Relaxed structures from a DFT study of the reaction H2S(g) → SH* + H* (dissociative adsorption) at two atoms of one trimer (bare As and bare As) on clean InAs(111)B-2×2

They can include metastable forms and reference structures, such as a clean host or a free molecule. Learned potentials proposed many of the starting structures, and made any amorphous part.

A slab (As48H18In36), relaxed in r2SCAN+rVV10 with the first 45 atoms held:
102
Lattice="14.8993 0 0 7.4496 12.9031 0 0 0 30" pbc="T T F"
H 3.526 0.086 6
H 5.761 1.204 6
H 13.061 3.011 6
H 10.976 4.388 6
H 13.211 5.505 6
H 5.611 7.312 6
H 18.425 8.689 6
H 5.761 9.806 6
H 13.061 11.613 6
As 4.966 0 6.51
As 12.416 4.301 6.51
As 4.966 8.602 6.51
H 12.416 0 7.4
H 1.242 2.151 7.4
H 8.691 2.151 7.4
H 4.966 4.301 7.4
H 8.691 6.452 7.4
H 16.141 6.452 7.4
H 12.416 8.602 7.4
H 8.691 10.753 7.4
H 16.141 10.753 7.4
In 4.966 0 9.15
In 12.416 0 9.15
In 1.242 2.151 9.15
In 8.691 2.151 9.15
In 4.966 4.301 9.15
In 12.416 4.301 9.15
In 8.691 6.452 9.15
In 16.141 6.452 9.15
In 4.966 8.602 9.15
In 12.416 8.602 9.15
In 8.691 10.753 9.15
In 16.141 10.753 9.15
As 0 0 10.028
As 7.45 0 10.028
As 3.725 2.151 10.028
As 11.175 2.151 10.028
As 7.45 4.301 10.028
As 14.899 4.301 10.028
As 3.725 6.452 10.028
As 11.175 6.452 10.028
As 7.45 8.602 10.028
As 14.899 8.602 10.028
As 11.175 10.753 10.028
As 18.624 10.753 10.028
In 14.81 0.001 12.628
In 7.361 4.302 12.628
In 14.81 8.602 12.628
In 7.43 0 12.706
In 11.241 2.102 12.658
In 3.791 2.201 12.658
In 14.88 4.301 12.706
In 3.791 6.402 12.658
In 11.242 6.502 12.658
In 7.431 8.602 12.706
In 11.24 10.704 12.658
In 18.69 10.803 12.658
As 2.478 0.001 13.181
As 9.928 4.301 13.181
As 17.377 8.602 13.18
As 9.939 0 13.604
As 2.489 4.302 13.605
As 9.94 8.602 13.603
As 13.673 2.146 13.668
As 6.223 2.155 13.666
As 6.223 6.447 13.667
As 13.673 6.456 13.668
As 13.672 10.748 13.666
As 6.223 10.757 13.666
In 2.483 0.001 15.715
In 9.933 4.302 15.715
In 17.382 8.603 15.715
In 10.147 0.001 16.298
In 13.551 1.967 16.346
In 6.102 2.338 16.344
In 2.695 4.303 16.299
In 6.1 6.267 16.345
In 13.553 6.636 16.345
In 10.147 8.6 16.298
In 13.55 10.566 16.344
In 21.003 10.939 16.344
As 4.838 0 16.888
As 1.308 2.041 16.886
As 8.758 2.262 16.884
As 12.286 4.301 16.894
As 8.756 6.341 16.884
As 16.209 6.564 16.887
As 19.736 8.603 16.891
As 16.208 10.644 16.883
As 8.759 10.862 16.882
As 12.401 -0.001 17.62
As 4.95 4.301 17.62
As 12.4 8.6 17.621
As 1.768 1.244 19.156
As 9.213 3.054 19.155
As 11.37 4.302 19.163
As 9.213 5.549 19.156
As 16.666 7.359 19.158
As 18.823 8.605 19.161
As 16.666 9.853 19.155
As 9.218 11.653 19.153
As 11.375 12.901 19.157

A slab (As48H20In36S), relaxed in r2SCAN+rVV10 with the first 45 atoms held:
105
Lattice="14.8993 0 0 7.4496 12.9031 0 0 0 30" pbc="T T F"
H 3.526 0.086 6
H 5.761 1.204 6
H 13.061 3.011 6
H 10.976 4.388 6
H 13.211 5.505 6
H 5.611 7.312 6
H 18.425 8.689 6
H 5.761 9.806 6
H 13.061 11.613 6
As 4.966 0 6.51
As 12.416 4.301 6.51
As 4.966 8.602 6.51
H 12.416 0 7.4
H 1.242 2.151 7.4
H 8.691 2.151 7.4
H 4.966 4.301 7.4
H 8.691 6.452 7.4
H 16.141 6.452 7.4
H 12.416 8.602 7.4
H 8.691 10.753 7.4
H 16.141 10.753 7.4
In 4.966 0 9.15
In 12.416 0 9.15
In 1.242 2.151 9.15
In 8.691 2.151 9.15
In 4.966 4.301 9.15
In 12.416 4.301 9.15
In 8.691 6.452 9.15
In 16.141 6.452 9.15
In 4.966 8.602 9.15
In 12.416 8.602 9.15
In 8.691 10.753 9.15
In 16.141 10.753 9.15
As 0 0 10.028
As 7.45 0 10.028
As 3.725 2.151 10.028
As 11.175 2.151 10.028
As 7.45 4.301 10.028
As 14.899 4.301 10.028
As 3.725 6.452 10.028
As 11.175 6.452 10.028
As 7.45 8.602 10.028
As 14.899 8.602 10.028
As 11.175 10.753 10.028
As 18.624 10.753 10.028
In 14.811 -0.001 12.628
In 7.36 4.302 12.629
In 14.81 8.603 12.628
In 7.439 0 12.709
In 11.233 2.094 12.661
In 3.795 2.199 12.656
In 14.882 4.304 12.703
In 3.79 6.406 12.657
In 11.239 6.498 12.658
In 7.431 8.601 12.704
In 11.243 10.704 12.656
In 18.685 10.81 12.661
As 2.479 0 13.178
As 9.926 4.298 13.185
As 17.376 8.606 13.183
As 9.938 -0.001 13.635
As 2.492 4.3 13.596
As 9.941 8.603 13.597
As 13.671 2.149 13.656
As 6.225 2.154 13.667
As 6.221 6.449 13.666
As 13.671 6.455 13.664
As 13.673 10.75 13.667
As 6.222 10.754 13.661
In 2.486 0 15.712
In 9.927 4.296 15.72
In 17.379 8.607 15.718
In 13.561 1.976 16.328
In 6.103 2.337 16.344
In 2.701 4.297 16.287
In 6.094 6.275 16.345
In 13.547 6.631 16.341
In 10.152 8.604 16.289
In 13.549 10.567 16.344
In 21.012 10.928 16.337
In 17.594 12.901 16.349
As 4.838 0.001 16.891
As 1.313 2.042 16.879
As 8.752 2.264 16.906
As 12.279 4.299 16.9
As 8.755 6.354 16.865
As 16.206 6.548 16.861
As 19.726 8.606 16.907
As 16.2 10.635 16.904
As 8.764 10.861 16.88
As 12.436 0.003 17.603
As 4.95 4.303 17.617
As 12.401 8.598 17.618
As 9.209 5.591 19.141
As 16.657 7.304 19.14
As 3.921 0.001 19.159
As 1.764 1.248 19.151
As 9.176 3.099 19.168
As 11.353 4.319 19.168
As 18.798 8.586 19.175
As 16.62 9.793 19.166
As 9.214 11.656 19.151
S 17.885 12.728 20.479
H 11.005 1.03 20.654
H 9.529 0.052 21.447

A slab (As48H20In36S), relaxed in r2SCAN+rVV10 with the first 45 atoms held:
105
Lattice="14.8993 0 0 7.4496 12.9031 0 0 0 30" pbc="T T F"
H 3.526 0.086 6
H 5.761 1.204 6
H 13.061 3.011 6
H 10.976 4.388 6
H 13.211 5.505 6
H 5.611 7.312 6
H 18.425 8.689 6
H 5.761 9.806 6
H 13.061 11.613 6
As 4.966 0 6.51
As 12.416 4.301 6.51
As 4.966 8.602 6.51
H 12.416 0 7.4
H 1.242 2.151 7.4
H 8.691 2.151 7.4
H 4.966 4.301 7.4
H 8.691 6.452 7.4
H 16.141 6.452 7.4
H 12.416 8.602 7.4
H 8.691 10.753 7.4
H 16.141 10.753 7.4
In 4.966 0 9.15
In 12.416 0 9.15
In 1.242 2.151 9.15
In 8.691 2.151 9.15
In 4.966 4.301 9.15
In 12.416 4.301 9.15
In 8.691 6.452 9.15
In 16.141 6.452 9.15
In 4.966 8.602 9.15
In 12.416 8.602 9.15
In 8.691 10.753 9.15
In 16.141 10.753 9.15
As 0 0 10.028
As 7.45 0 10.028
As 3.725 2.151 10.028
As 11.175 2.151 10.028
As 7.45 4.301 10.028
As 14.899 4.301 10.028
As 3.725 6.452 10.028
As 11.175 6.452 10.028
As 7.45 8.602 10.028
As 14.899 8.602 10.028
As 11.175 10.753 10.028
As 18.624 10.753 10.028
In 14.808 0.001 12.628
In 7.359 4.302 12.627
In 14.811 8.604 12.629
In 7.431 0 12.706
In 11.241 2.102 12.658
In 3.793 2.199 12.658
In 14.879 4.301 12.705
In 3.791 6.402 12.658
In 11.24 6.503 12.658
In 7.432 8.602 12.706
In 11.239 10.703 12.659
In 18.691 10.804 12.658
As 2.477 0 13.179
As 9.926 4.302 13.175
As 17.377 8.603 13.18
As 9.94 0 13.605
As 2.49 4.3 13.601
As 9.939 8.602 13.607
As 13.671 2.146 13.667
As 6.224 2.155 13.666
As 6.223 6.447 13.667
As 13.672 6.456 13.665
As 13.672 10.749 13.667
As 6.223 10.756 13.667
In 2.484 0 15.713
In 9.931 4.304 15.709
In 17.383 8.605 15.714
In 10.144 0.003 16.3
In 13.548 1.97 16.347
In 6.108 2.336 16.345
In 2.699 4.303 16.293
In 6.107 6.265 16.346
In 13.55 6.632 16.343
In 10.144 8.598 16.304
In 13.551 10.569 16.345
In 21.004 10.937 16.345
As 4.837 0.002 16.892
As 1.307 2.042 16.878
As 8.762 2.266 16.887
As 12.279 4.301 16.895
As 8.761 6.336 16.893
As 16.208 6.561 16.879
As 19.738 8.601 16.89
As 16.207 10.642 16.888
As 8.76 10.865 16.887
As 12.401 -0.001 17.617
As 4.951 4.3 17.617
As 12.402 8.6 17.616
As 3.921 0.01 19.16
As 1.765 1.258 19.15
As 9.211 3.048 19.164
As 11.375 4.297 19.167
As 9.213 5.548 19.17
As 16.666 7.348 19.15
As 18.824 8.595 19.159
As 16.668 9.844 19.157
As 9.213 11.666 19.156
H 10.742 3.176 22.471
H 11.021 5.085 22.502
S 9.967 4.262 22.616
